Relaxed structures: monolayer Bi2Te3 on TaS2

The learned potential PET-MAD placed the sheet on the contact. DFT then relaxed the sheet and the contact's outer planes.

The sheet on a slab of the contact (Bi8S28Ta14Te12), relaxed in r2SCAN+rVV10:
62
Lattice="8.7441 0 0 -4.3721 7.5726 0 0 0 34.2999" pbc="T T F"
S 4.997 0.721 7.13
S -0.625 1.803 7.13
S 2.498 2.885 7.13
S 5.621 3.967 7.13
S 0 5.048 7.13
S 3.123 6.13 7.13
S -2.498 7.212 7.13
Ta 6.87 0.361 8.695
Ta 1.249 1.442 8.695
Ta 4.372 2.524 8.695
Ta -1.249 3.606 8.695
Ta 1.874 4.688 8.695
Ta 4.997 5.77 8.695
Ta -0.625 6.851 8.695
S 4.997 0.721 10.248
S -0.625 1.803 10.248
S 2.498 2.885 10.248
S 5.621 3.967 10.248
S 0 5.048 10.248
S 3.123 6.13 10.248
S -2.498 7.212 10.248
S 8.72 0.006 13.209
S 3.079 1.095 13.212
S 6.221 2.162 13.208
S 0.62 3.266 13.213
S 3.731 4.309 13.212
S -1.895 5.412 13.219
S 1.234 6.496 13.209
Ta 6.851 0.367 14.779
Ta 1.194 1.448 14.774
Ta 4.365 2.502 14.774
Ta -1.256 3.577 14.761
Ta 1.872 4.718 14.774
Ta 4.943 5.774 14.761
Ta -0.629 6.884 14.758
S 3.076 1.085 16.333
S 6.229 2.172 16.345
S 0.616 3.272 16.335
S 3.739 4.311 16.339
S -1.892 5.412 16.274
S 1.219 6.499 16.339
S 4.354 7.567 16.343
Te 0.184 1.666 19.64
Te 4.552 1.659 19.643
Te 2.379 5.435 19.643
Te -2.008 5.447 19.673
Bi 6.743 0.395 21.345
Bi 2.371 0.404 21.37
Bi 0.187 4.179 21.369
Bi 4.55 4.18 21.378
Te 2.367 2.922 23.435
Te 6.747 2.914 23.426
Te 0.185 6.712 23.423
Te 4.552 6.707 23.426
Bi 0.181 1.659 25.484
Bi 4.556 1.656 25.48
Bi -2.002 5.445 25.468
Bi 2.371 5.447 25.481
Te 2.371 0.392 27.195
Te 6.74 0.397 27.202
Te 0.181 4.185 27.195
Te 4.558 4.185 27.193

The sheet on a slab of the contact (Bi14S48Ta24Te21), relaxed in r2SCAN+rVV10:
107
Lattice="-2.186 11.359 0 -8.7441 -7.5726 0 0 0 34.2038" pbc="T T F"
S -5.829 -5.048 7.082
S -8.015 -2.524 7.082
S -4.736 -1.893 7.082
S -1.457 -1.262 7.082
S -6.922 0.631 7.082
S -3.643 1.262 7.082
S -0.364 1.893 7.082
S -9.108 3.155 7.082
S -5.829 3.786 7.082
S -2.55 4.417 7.082
S -4.736 6.942 7.082
S -1.457 7.573 7.082
Ta -7.287 -6.311 8.634
Ta -6.194 -3.155 8.634
Ta -2.915 -2.524 8.634
Ta -8.38 -0.631 8.634
Ta -5.101 0 8.634
Ta -1.822 0.631 8.634
Ta -7.287 2.524 8.634
Ta -4.008 3.155 8.634
Ta -0.729 3.786 8.634
Ta -6.194 5.68 8.634
Ta -2.915 6.311 8.634
Ta -1.822 9.466 8.634
S -5.829 -5.048 10.177
S -8.015 -2.524 10.177
S -4.736 -1.893 10.177
S -1.457 -1.262 10.177
S -6.922 0.631 10.177
S -3.643 1.262 10.177
S -0.364 1.893 10.177
S -9.108 3.155 10.177
S -5.829 3.786 10.177
S -2.55 4.417 10.177
S -4.736 6.942 10.177
S -1.457 7.573 10.177
S -7.67 -4.412 13.15
S -4.377 -3.771 13.134
S -9.826 -1.909 13.125
S -3.289 -0.635 13.149
S -8.739 1.277 13.148
S -5.492 1.893 13.149
S -2.171 2.534 13.142
S -7.668 4.389 13.146
S -3.309 8.221 13.12
S -6.561 -1.258 13.213
S -0.009 0.007 13.211
S -4.385 5.042 13.167
Ta -7.248 -6.261 14.714
Ta -6.193 -3.218 14.712
Ta -2.929 -2.52 14.688
Ta -8.447 -0.608 14.704
Ta -5.061 0.044 14.72
Ta -1.893 0.656 14.713
Ta -7.291 2.518 14.71
Ta -3.997 3.09 14.69
Ta -0.733 3.795 14.699
Ta -6.266 5.699 14.681
Ta -2.871 6.355 14.663
Ta -1.825 9.404 14.697
S -6.571 -1.261 16.229
S -0.011 -0.005 16.224
S -4.372 5.057 16.164
S -1.114 5.674 16.247
S -3.316 8.195 16.235
S -7.678 -4.407 16.283
S -3.281 -0.655 16.277
S -8.753 1.278 16.271
S -5.479 1.911 16.276
S -2.179 2.55 16.267
S -7.646 4.402 16.267
S -6.545 7.57 16.253
Te -9.197 -2.711 19.615
Te -4.841 -2.675 19.604
Te -7.022 1.087 19.596
Te -2.652 1.089 19.608
Te -9.218 4.881 19.605
Te -4.852 4.875 19.609
Te -2.631 8.678 19.622
Bi -7.02 -3.959 21.328
Bi -9.197 -0.173 21.325
Bi -4.838 -0.164 21.317
Bi -0.461 -0.163 21.336
Bi -7.032 3.616 21.318
Bi -2.656 3.609 21.324
Bi -4.839 7.411 21.317
Te -7.019 -1.433 23.393
Te -2.653 -1.432 23.387
Te -9.211 2.35 23.388
Te -4.84 2.359 23.388
Te -0.465 2.363 23.385
Te -7.015 6.138 23.384
Te -2.652 6.143 23.382
Bi -9.209 -2.688 25.437
Bi -4.835 -2.696 25.439
Bi -7.023 1.091 25.439
Bi -2.654 1.095 25.438
Bi -9.207 4.879 25.439
Bi -4.834 4.879 25.436
Bi -2.653 8.664 25.435
Te -7.024 -3.956 27.153
Te -9.21 -0.168 27.156
Te -4.835 -0.17 27.155
Te -0.465 -0.168 27.151
Te -7.023 3.619 27.154
Te -2.65 3.617 27.155
Te -4.836 7.402 27.157
